Relaxed surfaces of Ho3Cu3AlSi2 (Cmc21)

Miller indices refer to the conventional cell with roughly a = 12.6 Å, b = 7.2 Å, c = 7.3 Å. A slab's termination, or an adsorbate's site, needn't be the most stable one. Unless it was free, the lattice is the bulk crystal's, which may come from another functional.

A (312) slab (10 Al, 30 Cu, 30 Ho and 20 Si atoms), relaxed in r2SCAN with the first 22 atoms held:
90
Lattice="10.2877 0 0 0.0491 12.5446 0 0 0 26.8544" pbc="T T F"
Si 7.354 0.026 11.39
Si 7.352 8.361 11.425
Al 7.462 4.135 11.469
Cu 5.388 8.322 12.814
Cu 5.516 0.01 12.983
Cu 5.507 4.171 13.008
Si 0.5 6.236 13.129
Si 0.551 10.446 13.094
Al 0.563 2.127 13.22
Ho 7.844 10.462 13.442
Ho 2.654 4.242 13.464
Ho 7.718 6.332 13.52
Ho 2.655 12.465 13.463
Ho 7.702 2.01 13.551
Ho 2.561 8.335 13.573
Cu 9.633 4.205 13.699
Cu 9.844 8.354 13.834
Cu 9.835 12.515 13.859
Si 4.762 2.078 13.997
Si 4.813 6.288 13.962
Al 4.92 10.397 14.041
Cu 2.798 2.039 15.386
Al 6.03 2.098 8.22
Ho 3.018 10.435 8.249
Ho 2.922 2.082 8.267
Ho 8.125 4.234 8.318
Si 6.058 6.247 8.332
Ho 2.994 6.256 8.289
Ho 8.004 8.319 8.298
Si 6.067 10.432 8.302
Ho 8.091 12.497 8.3
Cu 1.017 0.026 8.647
Cu 0.99 4.177 8.58
Cu 1.015 8.288 8.572
Cu 4.985 4.2 8.897
Si 10.184 6.263 8.93
Cu 5.042 8.348 8.894
Al 10.244 10.427 8.876
Cu 5.01 12.507 8.861
Si 10.171 2.088 8.956
Cu 7.988 2.052 10.223
Cu 7.925 10.438 10.243
Si 2.941 4.16 10.299
Cu 7.954 6.292 10.262
Si 2.963 12.526 10.296
Al 2.966 8.379 10.395
Cu 1.917 2.066 11.013
Ho 5.024 2.067 11.047
Ho 5.068 6.204 11.041
Cu 1.907 10.498 11.048
Ho 5.109 10.513 11.038
Ho 10.145 0.019 11.114
Ho 10.278 4.189 11.066
Cu 1.923 6.242 11.081
Ho 10.158 8.323 11.091
Si 8.323 4.198 15.735
Ho 5.42 0.082 15.914
Ho 5.445 4.157 15.907
Ho 0.299 6.165 15.907
Cu 3.339 6.281 15.922
Ho 5.503 8.265 15.888
Ho 0.439 10.51 15.887
Si 8.426 12.453 15.855
Ho 0.087 2.084 16.038
Al 8.559 8.413 15.998
Cu 3.447 10.452 16.068
Si 2.373 0.047 16.738
Al 2.43 4.095 16.734
Si 2.389 8.352 16.734
Cu 7.459 10.47 16.733
Cu 7.589 2.088 16.83
Cu 7.616 6.243 16.796
Cu 0.234 8.311 17.902
Cu 0.176 0.006 18.012
Si 5.369 10.424 18.031
Cu 0.232 4.173 18.127
Si 5.405 6.254 18.108
Cu 4.268 8.34 18.313
Al 5.382 2.111 18.352
Cu 4.292 12.504 18.374
Cu 4.302 4.232 18.454
Si 9.521 6.323 18.628
Al 9.465 10.372 18.587
Ho 2.285 6.274 18.721
Ho 2.356 10.456 18.721
Ho 7.443 0.018 18.767
Ho 2.246 2.047 18.794
Si 9.512 2.074 18.803
Ho 7.591 4.209 18.771
Ho 7.362 8.277 18.804

A (011) slab (10 Al, 30 Cu, 30 Ho and 20 Si atoms), relaxed in r2SCAN with the first 24 atoms held:
90
Lattice="10.2632 0 0 0 12.605 0 0 0 26.84" pbc="T T F"
Si 4.754 4.23 11.34
Si 4.754 8.375 11.34
Al 4.791 0 11.473
Cu 2.726 0 12.801
Cu 2.926 4.181 12.931
Cu 2.926 8.424 12.931
Si 8.165 2.073 13.073
Al 8.298 6.302 13.11
Si 8.165 10.532 13.073
Ho 0.038 4.113 13.43
Ho 5.188 6.302 13.379
Ho 0.038 8.492 13.43
Ho 10.207 0 13.493
Ho 5.126 2.19 13.474
Ho 5.126 10.415 13.474
Cu 7.064 0 13.601
Cu 7.195 4.181 13.8
Cu 7.195 8.424 13.8
Si 2.206 2.073 13.906
Si 2.206 10.532 13.906
Al 2.244 6.302 14.039
Cu 0.179 6.302 15.367
Cu 0.378 2.122 15.497
Cu 0.378 10.483 15.497
Al 3.433 6.302 8.142
Ho 0.364 2.081 8.235
Ho 0.327 6.302 8.183
Ho 0.364 10.524 8.235
Ho 5.426 0 8.292
Si 3.427 2.069 8.263
Ho 5.43 4.078 8.254
Ho 5.43 8.527 8.254
Si 3.427 10.536 8.263
Cu 8.614 0 8.461
Cu 8.678 4.152 8.58
Cu 8.678 8.452 8.58
Cu 2.362 4.168 8.796
Al 7.534 6.302 8.803
Cu 2.362 8.436 8.796
Cu 2.42 0 8.85
Si 7.56 2.083 8.888
Si 7.56 10.522 8.888
Cu 5.344 2.115 10.229
Si 0.326 4.227 10.24
Cu 5.306 6.302 10.166
Si 0.326 8.378 10.24
Cu 5.344 10.49 10.229
Al 0.384 0 10.353
Cu 9.589 6.302 10.94
Ho 7.627 0 10.989
Ho 2.464 2.176 10.978
Cu 9.564 2.153 11.006
Ho 2.434 6.302 10.992
Ho 2.464 10.429 10.978
Cu 9.564 10.452 11.006
Ho 7.55 4.17 11.054
Ho 7.55 8.435 11.054
Al 5.804 0 15.78
Si 5.694 4.234 15.757
Si 5.694 8.371 15.757
Ho 2.748 0 15.851
Ho 7.843 2.187 15.876
Ho 2.764 4.069 15.888
Ho 7.766 6.302 15.941
Ho 2.764 8.536 15.888
Ho 7.843 10.417 15.876
Al 9.989 0 16.608
Si 10.018 4.23 16.601
Cu 4.805 6.302 16.606
Si 10.018 8.375 16.601
Cu 4.933 2.099 16.721
Cu 4.933 10.506 16.721
Cu 7.811 0 17.896
Cu 7.835 4.182 17.962
Cu 7.835 8.423 17.962
Si 2.818 2.053 18.184
Al 2.845 6.302 18.224
Si 2.818 10.552 18.184
Cu 1.677 0 18.335
Cu 1.672 4.155 18.316
Cu 1.672 8.45 18.316
Ho 9.996 6.302 18.549
Si 6.909 2.047 18.614
Ho 9.971 2.122 18.567
Ho 9.971 10.483 18.567
Si 6.909 10.558 18.614
Ho 4.863 4.027 18.721
Ho 4.863 8.578 18.721
Ho 4.861 0 18.751
Al 6.795 6.302 18.761

A (001) slab (4 Al, 12 Cu, 12 Ho and 8 Si atoms), relaxed in r2SCAN with the first 15 atoms held:
36
Lattice="7.2311 0 0 3.6155 6.3025 0 0 0 28.4412" pbc="T T F"
Cu 8.427 2.122 11.545
Cu 4.812 4.181 11.545
Si 6.01 2.073 11.721
Si 9.626 4.23 11.721
Al 2.462 0 11.841
Ho 7.151 0 13.466
Ho 3.646 2.19 13.488
Ho 7.262 4.113 13.488
Cu 2.371 0 14.953
Cu 6.035 2.122 15.186
Cu 2.42 4.181 15.186
Si 1.221 2.073 15.362
Si 4.836 4.23 15.362
Al 4.769 0 15.483
Ho 0.08 0 17.107
Al 4.816 0 7.965
Cu 2.328 0 8.146
Cu 6.075 2.184 8.11
Cu 2.46 4.119 8.11
Si 1.218 2.09 8.292
Si 4.833 4.213 8.292
Ho 7.224 0 9.853
Ho 3.624 2.124 9.858
Ho 7.239 4.178 9.858
Cu 4.867 0 11.556
Ho 3.6 2.204 17.114
Ho 7.216 4.099 17.114
Cu 4.861 0 18.652
Cu 8.438 2.113 18.97
Cu 4.823 4.189 18.97
Si 6.015 2.08 19.08
Si 9.63 4.222 19.08
Al 2.461 0 19.165
Ho 7.127 0 20.656
Ho 3.667 2.192 20.687
Ho 7.283 4.111 20.687

A (201) slab (6 Al, 18 Cu, 18 Ho and 12 Si atoms), relaxed in r2SCAN with the first 20 atoms held:
54
Lattice="7.2311 0 0 3.6155 9.6315 0 0 0 29.2868" pbc="T T F"
Al 2.462 3.982 12.085
Ho 3.585 6.923 12.436
Cu 6.035 0.064 12.67
Si 4.836 9.595 12.822
Ho 7.151 2.754 13.148
Cu 8.427 5.594 13.496
Si 6.01 5.429 13.574
Ho 7.2 8.182 13.89
Cu 2.371 1.629 14.122
Al 4.769 1.228 14.468
Ho 3.646 4.169 14.819
Cu 4.812 6.942 15.053
Si 9.626 6.841 15.205
Ho 0.08 0 15.531
Cu 6.035 2.841 15.879
Si 1.221 2.676 15.957
Ho 7.262 5.428 16.273
Cu 8.476 8.507 16.505
Al 6.078 8.106 16.851
Ho 3.585 1.416 17.202
Ho 7.374 2.755 7.79
Si 8.495 5.324 8.127
Cu 6.2 5.42 8.27
Ho 7.302 8.236 8.526
Si 2.424 1.232 8.836
Cu 4.828 1.364 8.828
Ho 3.606 4.042 9.109
Cu 9.579 6.833 9.604
Al 4.756 6.74 9.656
Ho 7.221 0.021 10.008
Cu 1.222 2.81 10.304
Si 6.028 2.753 10.367
Ho 7.277 5.517 10.853
Cu 6.021 8.383 11.081
Si 8.454 8.219 11.201
Ho 3.66 1.343 11.551
Cu 4.856 4.358 11.747
Cu 2.409 4.202 17.415
Si 4.808 4.087 17.535
Ho 3.543 6.874 17.9
Cu 1.213 0.096 18.267
Si 9.616 9.535 18.359
Ho 7.122 2.668 18.569
Cu 5.994 5.784 18.738
Al 8.406 5.351 19.257
Ho 7.207 8.217 19.662
Cu 4.772 1.274 19.854
Si 2.395 1.331 20.097
Ho 3.745 3.995 20.166
Cu 2.601 6.757 20.564
Si 4.926 6.735 20.798
Cu 8.284 3.151 20.905
Ho 3.77 9.416 20.868
Al 6.59 4.925 21.036
